Relaxed structures from a DFT study of Cr on Ga's site at the As core of the 30° Shockley partial in GaAs (F-43m)

They can include metastable forms and reference structures, such as a clean host or a free molecule. Learned potentials proposed many of the starting structures, and made any amorphous part.

The defect in the perfect supercell (As288CrGa287, net moment 3 μB), relaxed in r2SCAN:
576
Lattice="20.8284 -19.6372 0 20.8284 19.6372 0 0 0 16.0337" pbc="T T T"
As 20.83 -17.183 0.001
Ga 23.144 -16.365 -0.001
As 16.199 -13.915 0.001
Ga 18.512 -13.095 0
As 11.571 -10.641 0.001
As 18.512 -10.64 -0.001
Ga 13.885 -9.822 0
As 13.884 -7.367 0
Ga 9.259 -6.547 0.001
As 9.258 -4.092 0
As 37.044 -4.095 0.012
Ga 4.633 -3.273 0.002
Ga 11.572 -3.273 -0.001
As 4.632 -0.818 0.001
As 11.572 -0.818 -0.001
As 39.348 -0.818 0.004
Ga 0.004 0 0.002
Ga 6.946 0.002 -0.001
Ga 34.716 -0.009 0.002
As 34.714 2.447 0.001
As 20.828 2.453 0
As 27.77 2.451 0
Ga 16.2 3.274 0
Ga 23.142 3.271 0
Ga 30.086 3.266 0
Ga 37.028 3.267 0.002
As 16.201 5.729 0.001
As 23.143 5.726 0.003
As 30.086 5.722 0.002
Ga 18.516 6.545 0.004
Ga 25.458 6.544 0.002
Ga 32.4 6.541 0.001
As 18.519 8.999 0.007
As 25.459 8.998 0.004
Ga 13.905 9.839 0.007
Ga 20.833 9.818 0.006
Ga 27.773 9.816 0.002
As 13.984 12.3 0.022
As 20.838 12.273 0.009
As 27.774 12.271 0.003
Ga 23.15 13.091 0.005
As 23.147 15.546 0.004
Ga 18.524 16.366 0.007
Ga 16.277 13.089 0.052
Ga 19.672 -16.366 2.005
As 19.671 -13.912 2.004
As 26.616 -13.908 2.001
Ga 15.042 -13.096 2.005
Ga 21.985 -13.093 2.003
As 15.042 -10.641 2.004
As 21.984 -10.638 2.001
As 28.933 -10.633 1.996
Ga 10.415 -9.822 2.005
Ga 17.355 -9.821 2.003
Ga 24.298 -9.82 2
As 10.414 -7.367 2.005
As 17.354 -7.366 2.002
As 24.298 -7.365 1.997
As 31.258 -7.358 1.974
Ga 12.728 -6.547 2.003
Ga 19.667 -6.547 2.001
Ga 26.613 -6.547 1.995
Ga 33.585 -6.549 2.003
As 5.789 -4.092 2.006
As 12.728 -4.092 2.003
As 19.669 -4.092 2.002
As 26.613 -4.093 1.998
As 33.563 -4.095 2.006
Ga 8.102 -3.273 2.005
Ga 15.042 -3.273 2.002
Ga 21.983 -3.274 2
Ga 28.928 -3.277 1.997
Ga 35.878 -3.276 2.009
As 1.162 -0.818 2.007
As 8.102 -0.818 2.004
As 15.042 -0.818 2.002
As 21.984 -0.819 2.002
As 28.928 -0.822 2
As 35.874 -0.822 2.008
Ga 3.475 0.001 2.005
Ga 10.415 0.002 2.002
Ga 17.356 0.001 2.002
Ga 24.298 -0.002 2.001
Ga 31.244 -0.013 2.002
Ga 38.188 -0.002 2.008
As 31.244 2.444 2.002
As 3.474 2.455 2.004
As 10.415 2.457 2.002
As 17.357 2.455 2.004
As 24.299 2.453 2.004
As 38.187 2.452 2.006
Ga 5.788 3.274 2.002
Ga 12.728 3.279 2
Ga 19.671 3.272 2.005
Ga 26.614 3.27 2.004
Ga 33.557 3.266 2.005
As 12.729 5.735 1.998
As 19.673 5.726 2.008
As 26.614 5.725 2.006
As 33.557 5.722 2.005
Ga 8.102 6.55 1.999
Ga 15.046 6.546 2.006
Ga 21.987 6.545 2.007
Ga 28.929 6.541 2.006
As 15.051 9.001 2.012
As 21.989 8.999 2.01
As 28.929 8.996 2.006
Ga 10.42 9.825 1.992
Ga 17.368 9.815 2.015
Ga 24.303 9.818 2.009
As 17.408 12.267 2.049
As 24.305 12.272 2.01
Ga 19.708 13.092 2.028
Ga 26.618 13.09 2.007
As 19.681 15.546 2.012
Ga 21.993 16.365 2.009
As 20.83 -17.184 4.009
Ga 23.144 -16.365 4.008
As 16.2 -13.913 4.009
As 23.143 -13.911 4.006
Ga 18.513 -13.094 4.008
Ga 25.458 -13.091 4.005
As 11.571 -10.641 4.009
As 18.513 -10.639 4.007
As 25.458 -10.637 4.003
Ga 13.885 -9.822 4.008
Ga 20.826 -9.82 4.005
Ga 27.773 -9.818 4
As 13.884 -7.367 4.007
As 20.826 -7.365 4.004
As 27.776 -7.364 3.995
Ga 9.259 -6.548 4.01
Ga 16.196 -6.547 4.006
Ga 23.14 -6.547 4.001
Ga 30.094 -6.547 3.983
As 9.258 -4.092 4.009
As 16.198 -4.092 4.006
As 23.141 -4.093 4.003
As 30.087 -4.093 4
As 37.033 -4.093 4.016
Ga 4.633 -3.273 4.011
Ga 11.572 -3.273 4.008
Ga 18.511 -3.273 4.005
Ga 25.455 -3.275 4.002
Ga 32.402 -3.277 4.007
As 4.631 -0.818 4.01
As 11.572 -0.818 4.007
As 18.512 -0.818 4.007
As 25.456 -0.82 4.005
As 32.402 -0.823 4.009
As 39.345 -0.821 4.012
Ga 0.002 -0.001 4.011
Ga 6.945 0.001 4.008
Ga 13.885 0.002 4.006
Ga 20.827 0 4.006
Ga 27.771 -0.003 4.005
Ga 34.716 -0.004 4.011
As 6.944 2.455 4.007
As 13.885 2.458 4.005
As 20.828 2.454 4.009
As 27.771 2.451 4.007
As 34.715 2.45 4.01
Ga 9.258 3.275 4.006
Ga 16.2 3.273 4.009
Ga 23.142 3.272 4.008
Ga 30.087 3.265 4.007
Ga 37.029 3.27 4.01
As 9.258 5.73 4.004
As 16.201 5.728 4.012
As 23.143 5.726 4.011
As 30.087 5.721 4.009
Ga 11.572 6.55 4.004
Ga 18.517 6.543 4.014
Ga 25.458 6.544 4.011
Ga 32.4 6.541 4.009
As 11.573 9.004 4
As 18.521 8.996 4.02
As 25.459 8.998 4.013
Ga 13.889 9.819 4.013
Ga 20.835 9.816 4.017
Ga 27.773 9.816 4.011
As 13.894 12.272 4.021
As 20.85 12.27 4.031
As 27.774 12.271 4.012
Ga 16.209 13.09 4.025
Ga 23.158 13.091 4.021
As 23.149 15.545 4.014
Ga 18.519 16.362 4.014
Ga 19.671 -16.367 6.013
As 19.671 -13.912 6.012
As 26.614 -13.91 6.01
Ga 15.042 -13.095 6.013
Ga 21.985 -13.093 6.011
As 15.041 -10.64 6.012
As 21.984 -10.639 6.009
As 28.928 -10.636 6.006
Ga 10.416 -9.822 6.014
Ga 17.355 -9.821 6.011
Ga 24.298 -9.82 6.006
As 10.416 -7.367 6.014
As 17.352 -7.366 6.009
As 24.298 -7.365 6.003
As 31.242 -7.364 5.996
Ga 12.729 -6.547 6.012
Ga 19.665 -6.547 6.006
Ga 26.614 -6.547 5.998
Ga 33.556 -6.546 6.021
As 5.789 -4.093 6.016
As 12.728 -4.092 6.012
As 19.668 -4.092 6.009
As 26.612 -4.093 6.005
As 33.557 -4.093 6.014
Ga 8.102 -3.274 6.014
Ga 15.042 -3.273 6.011
Ga 21.982 -3.273 6.007
Ga 28.928 -3.276 6.005
Ga 35.873 -3.277 6.019
As 1.159 -0.82 6.015
As 8.101 -0.819 6.012
As 15.042 -0.817 6.01
As 21.984 -0.819 6.01
As 28.928 -0.821 6.008
As 35.872 -0.822 6.016
Ga 3.473 -0.001 6.014
Ga 10.415 0.001 6.011
Ga 17.356 0.001 6.012
Ga 24.298 -0.001 6.009
Ga 31.242 -0.005 6.012
Ga 38.186 -0.004 6.016
As 31.243 2.45 6.013
As 3.472 2.453 6.012
As 10.415 2.455 6.01
As 17.356 2.456 6.014
As 24.3 2.453 6.012
As 38.186 2.451 6.014
Ga 5.786 3.272 6.011
Ga 12.728 3.275 6.01
Ga 19.671 3.271 6.015
Ga 26.614 3.271 6.011
Ga 33.557 3.268 6.014
As 12.728 5.729 6.009
As 19.673 5.725 6.019
As 26.615 5.725 6.014
As 33.557 5.723 6.014
Ga 8.1 6.546 6.008
Ga 15.042 6.547 6.016
Ga 21.987 6.543 6.017
Ga 28.93 6.54 6.014
As 15.044 9.001 6.019
As 21.989 8.998 6.021
As 28.93 8.995 6.015
Ga 10.415 9.819 6.004
Ga 17.359 9.817 6.021
Ga 24.303 9.816 6.018
As 17.36 12.271 6.032
As 24.308 12.271 6.024
Ga 19.675 13.09 6.025
Ga 26.621 13.09 6.019
As 19.674 15.544 6.02
Ga 21.988 16.363 6.017
As 20.828 -17.186 8.018
Ga 23.142 -16.367 8.016
As 16.199 -13.914 8.017
As 23.141 -13.912 8.015
Ga 18.512 -13.095 8.016
Ga 25.455 -13.093 8.013
As 11.572 -10.641 8.018
As 18.511 -10.64 8.015
As 25.454 -10.639 8.011
Ga 13.885 -9.822 8.017
Ga 20.825 -9.821 8.012
Ga 27.768 -9.819 8.009
As 13.885 -7.367 8.016
As 20.818 -7.367 8.009
As 27.764 -7.365 8.004
Ga 9.261 -6.548 8.019
Ga 16.198 -6.547 8.015
Ga 23.129 -6.547 8.002
Ga 30.08 -6.548 7.998
As 9.259 -4.093 8.018
As 16.198 -4.092 8.015
As 23.138 -4.093 8.01
As 30.082 -4.093 8.01
As 37.027 -4.094 8.025
Ga 4.631 -3.275 8.019
Ga 11.572 -3.273 8.016
Ga 18.512 -3.274 8.014
Ga 25.452 -3.273 8.008
Ga 32.398 -3.278 8.018
As 4.63 -0.82 8.018
As 11.572 -0.818 8.016
As 18.513 -0.819 8.015
As 25.455 -0.819 8.012
As 32.399 -0.824 8.017
As 39.343 -0.822 8.021
Ga 0 -0.003 8.019
Ga 6.944 -0.001 8.017
Ga 13.886 0.001 8.015
Ga 20.828 -0.002 8.015
Ga 27.769 -0.001 8.012
Ga 34.714 -0.006 8.02
As 34.714 2.449 8.019
As 6.943 2.454 8.015
As 13.885 2.456 8.015
As 20.829 2.452 8.018
As 27.771 2.452 8.016
Ga 9.257 3.273 8.014
Ga 16.199 3.276 8.019
Ga 23.143 3.27 8.017
Ga 30.086 3.266 8.018
Ga 37.028 3.268 8.018
As 9.256 5.727 8.013
As 16.198 5.732 8.022
As 23.145 5.724 8.02
As 30.087 5.722 8.019
Ga 11.57 6.547 8.013
Ga 18.514 6.546 8.022
Ga 25.459 6.543 8.019
Ga 32.4 6.541 8.019
As 11.569 9.001 8.011
As 18.514 9 8.026
As 25.46 8.997 8.021
Ga 13.883 9.82 8.021
Ga 20.829 9.817 8.024
Ga 27.774 9.815 8.02
As 13.88 12.273 8.03
As 20.828 12.271 8.03
As 27.777 12.27 8.021
Ga 16.197 13.089 8.034
Ga 23.144 13.09 8.025
As 23.145 15.544 8.021
Ga 18.514 16.361 8.023
Ga 19.67 -16.369 10.022
As 19.669 -13.914 10.02
As 26.612 -13.912 10.018
Ga 15.042 -13.097 10.022
Ga 21.982 -13.095 10.019
As 15.042 -10.641 10.021
As 21.98 -10.641 10.017
As 28.923 -10.638 10.014
Ga 10.416 -9.822 10.023
Ga 17.355 -9.822 10.02
Ga 24.293 -9.822 10.014
Ga 31.237 -9.817 10.013
As 10.416 -7.367 10.023
As 17.354 -7.367 10.019
As 24.276 -7.368 10.005
As 31.227 -7.364 10.005
Ga 33.545 -6.552 10.041
Ga 12.73 -6.547 10.021
Ga 19.667 -6.548 10.017
Ga 26.581 -6.546 9.993
As 5.788 -4.093 10.023
As 12.729 -4.092 10.02
As 19.669 -4.093 10.018
As 26.606 -4.092 10.011
As 33.551 -4.098 10.024
Ga 8.102 -3.274 10.022
Ga 15.042 -3.273 10.019
Ga 21.983 -3.275 10.016
Ga 28.92 -3.272 10.011
Ga 35.867 -3.281 10.03
As 1.158 -0.821 10.024
As 8.101 -0.819 10.021
As 15.042 -0.818 10.02
As 21.984 -0.82 10.019
As 28.924 -0.819 10.016
As 35.87 -0.826 10.025
Ga 3.472 -0.002 10.022
Ga 10.415 0 10.02
Ga 17.357 0 10.02
Ga 24.299 -0.002 10.018
Ga 31.242 -0.011 10.022
Ga 38.184 -0.006 10.025
As 31.243 2.446 10.024
As 38.184 2.449 10.023
As 3.471 2.452 10.021
As 10.415 2.455 10.019
As 17.357 2.455 10.021
As 24.3 2.452 10.021
Ga 5.785 3.271 10.019
Ga 12.728 3.274 10.019
Ga 19.672 3.272 10.022
Ga 26.614 3.27 10.021
Ga 33.557 3.265 10.024
As 12.727 5.729 10.019
As 19.673 5.726 10.024
As 26.615 5.724 10.023
As 33.557 5.721 10.023
Ga 8.098 6.545 10.017
Ga 21.987 6.544 10.024
Ga 28.93 6.541 10.023
Ga 15.039 6.551 10.028
As 15.039 9.01 10.03
As 21.988 8.998 10.026
As 28.93 8.996 10.024
Ga 17.356 9.82 10.031
Ga 24.303 9.816 10.025
As 17.349 12.273 10.043
As 24.304 12.271 10.026
Ga 19.668 13.09 10.035
Ga 26.618 13.089 10.024
As 19.672 15.544 10.028
Ga 21.987 16.362 10.025
As 20.827 -17.187 12.026
Ga 23.141 -16.368 12.025
As 16.198 -13.916 12.026
As 23.139 -13.914 12.023
Ga 18.512 -13.096 12.025
Ga 25.452 -13.096 12.021
As 11.572 -10.641 12.027
As 18.511 -10.641 12.024
As 25.448 -10.643 12.019
Ga 13.885 -9.822 12.025
Ga 20.825 -9.822 12.022
Ga 27.76 -9.822 12.015
As 13.885 -7.367 12.025
As 20.822 -7.367 12.021
As 27.714 -7.37 11.994
Ga 9.259 -6.548 12.026
Ga 16.198 -6.547 12.024
Ga 23.135 -6.548 12.019
Ga 30.009 -6.548 11.974
As 9.259 -4.093 12.026
As 16.199 -4.092 12.023
As 23.139 -4.093 12.021
As 30.071 -4.095 12.012
As 37.028 -4.097 12.035
Ga 4.631 -3.274 12.027
Ga 11.572 -3.273 12.025
Ga 18.513 -3.274 12.023
Ga 25.453 -3.276 12.019
Ga 32.395 -3.298 12.036
As 4.63 -0.82 12.026
As 11.572 -0.818 12.024
As 18.513 -0.819 12.024
As 25.455 -0.821 12.022
As 32.398 -0.836 12.028
As 39.342 -0.824 12.029
Ga 6.944 -0.001 12.025
Ga 13.886 0.001 12.024
Ga 20.828 -0.001 12.023
Ga 27.769 -0.003 12.022
Ga 34.712 -0.014 12.031
As 34.713 2.443 12.029
As 6.943 2.454 12.024
As 13.886 2.456 12.024
As 20.829 2.453 12.025
As 27.77 2.451 12.025
Ga 9.257 3.273 12.023
Ga 16.2 3.274 12.025
Ga 23.143 3.271 12.025
Ga 30.086 3.266 12.027
Ga 37.026 3.265 12.027
As 9.256 5.728 12.021
As 16.201 5.729 12.028
As 23.144 5.725 12.028
As 30.086 5.722 12.027
Ga 11.57 6.548 12.022
Ga 18.516 6.546 12.028
Ga 25.458 6.543 12.027
Ga 32.4 6.541 12.027
As 11.567 9.003 12.018
As 18.517 9 12.031
As 25.459 8.998 12.029
Ga 13.878 9.831 12.038
Ga 20.831 9.817 12.03
Ga 27.773 9.816 12.028
As 20.835 12.271 12.032
As 27.774 12.271 12.028
Ga 23.148 13.09 12.029
As 23.146 15.544 12.029
Ga 18.514 16.359 12.033
Ga 20.828 19.633 12.028
As 13.85 12.297 12.073
Ga 16.182 13.086 12.054
As 31.187 -7.337 13.941
Ga 19.669 -16.37 14.03
As 19.669 -13.915 14.029
As 26.613 -13.91 14.026
Ga 15.042 -13.096 14.03
Ga 21.983 -13.095 14.028
As 15.042 -10.641 14.03
As 21.981 -10.64 14.027
As 28.922 -10.635 14.021
Ga 10.415 -9.822 14.031
Ga 17.355 -9.822 14.028
Ga 24.295 -9.822 14.025
Ga 31.232 -9.799 14.012
As 10.415 -7.367 14.031
As 17.354 -7.367 14.028
As 24.29 -7.367 14.025
Ga 12.729 -6.547 14.029
Ga 19.667 -6.548 14.026
Ga 26.602 -6.547 14.02
As 33.558 -4.156 14.025
As 5.789 -4.092 14.031
As 12.729 -4.092 14.029
As 19.669 -4.093 14.027
As 26.609 -4.093 14.023
Ga 8.102 -3.273 14.03
Ga 15.042 -3.273 14.028
Ga 21.983 -3.275 14.026
Ga 28.924 -3.277 14.021
Ga 35.864 -3.299 14.043
As 1.16 -0.82 14.032
As 8.102 -0.818 14.029
As 15.043 -0.818 14.028
As 21.984 -0.82 14.027
As 28.926 -0.822 14.026
As 35.869 -0.837 14.035
Ga 3.474 -0.001 14.03
Ga 10.415 0.001 14.028
Ga 17.357 0 14.028
Ga 24.299 -0.002 14.027
Ga 31.242 -0.01 14.028
Ga 38.184 -0.011 14.033
As 31.243 2.446 14.031
As 38.183 2.445 14.031
As 3.473 2.454 14.029
As 10.415 2.457 14.027
As 17.357 2.455 14.029
As 24.299 2.452 14.029
Ga 5.787 3.273 14.028
Ga 12.729 3.277 14.028
Ga 19.672 3.272 14.03
Ga 26.614 3.27 14.029
Ga 33.557 3.266 14.031
As 12.73 5.732 14.026
As 19.673 5.727 14.032
As 26.614 5.725 14.031
As 33.556 5.721 14.031
Ga 8.099 6.547 14.025
Ga 15.044 6.55 14.031
Ga 21.987 6.545 14.032
Ga 28.929 6.541 14.031
As 15.047 9.005 14.034
As 21.988 8.999 14.034
As 28.93 8.996 14.032
Ga 17.363 9.82 14.037
Ga 24.302 9.817 14.033
As 17.37 12.273 14.045
As 24.305 12.272 14.034
Ga 19.681 13.09 14.036
Ga 26.618 13.09 14.032
As 19.676 15.544 14.035
Ga 21.989 16.363 14.033
Cr 33.515 -6.613 14.114
As 23.142 -13.911 16.032
Ga 25.457 -13.092 16.031
As 25.455 -10.638 16.029
Ga 20.825 -9.821 16.031
Ga 27.769 -9.819 16.027
As 20.823 -7.366 16.031
As 27.767 -7.365 16.021
Ga 16.198 -6.547 16.032
Ga 23.136 -6.547 16.029
Ga 30.085 -6.549 15.999
As 16.198 -4.092 16.032
As 23.139 -4.093 16.03
As 30.083 -4.094 16.024
Ga 18.512 -3.274 16.031
Ga 25.454 -3.275 16.028
Ga 32.405 -3.294 16.027
As 18.513 -0.819 16.032
As 25.455 -0.821 16.031
As 32.403 -0.834 16.029
Ga 13.886 0.001 16.032
Ga 20.827 -0.001 16.032
Ga 27.77 -0.003 16.03
As 6.946 2.457 16.032
As 13.886 2.457 16.031
Ga 9.26 3.279 16.031
As 9.262 5.735 16.029
Ga 11.575 6.565 16.025
As 11.58 9.026 16.017
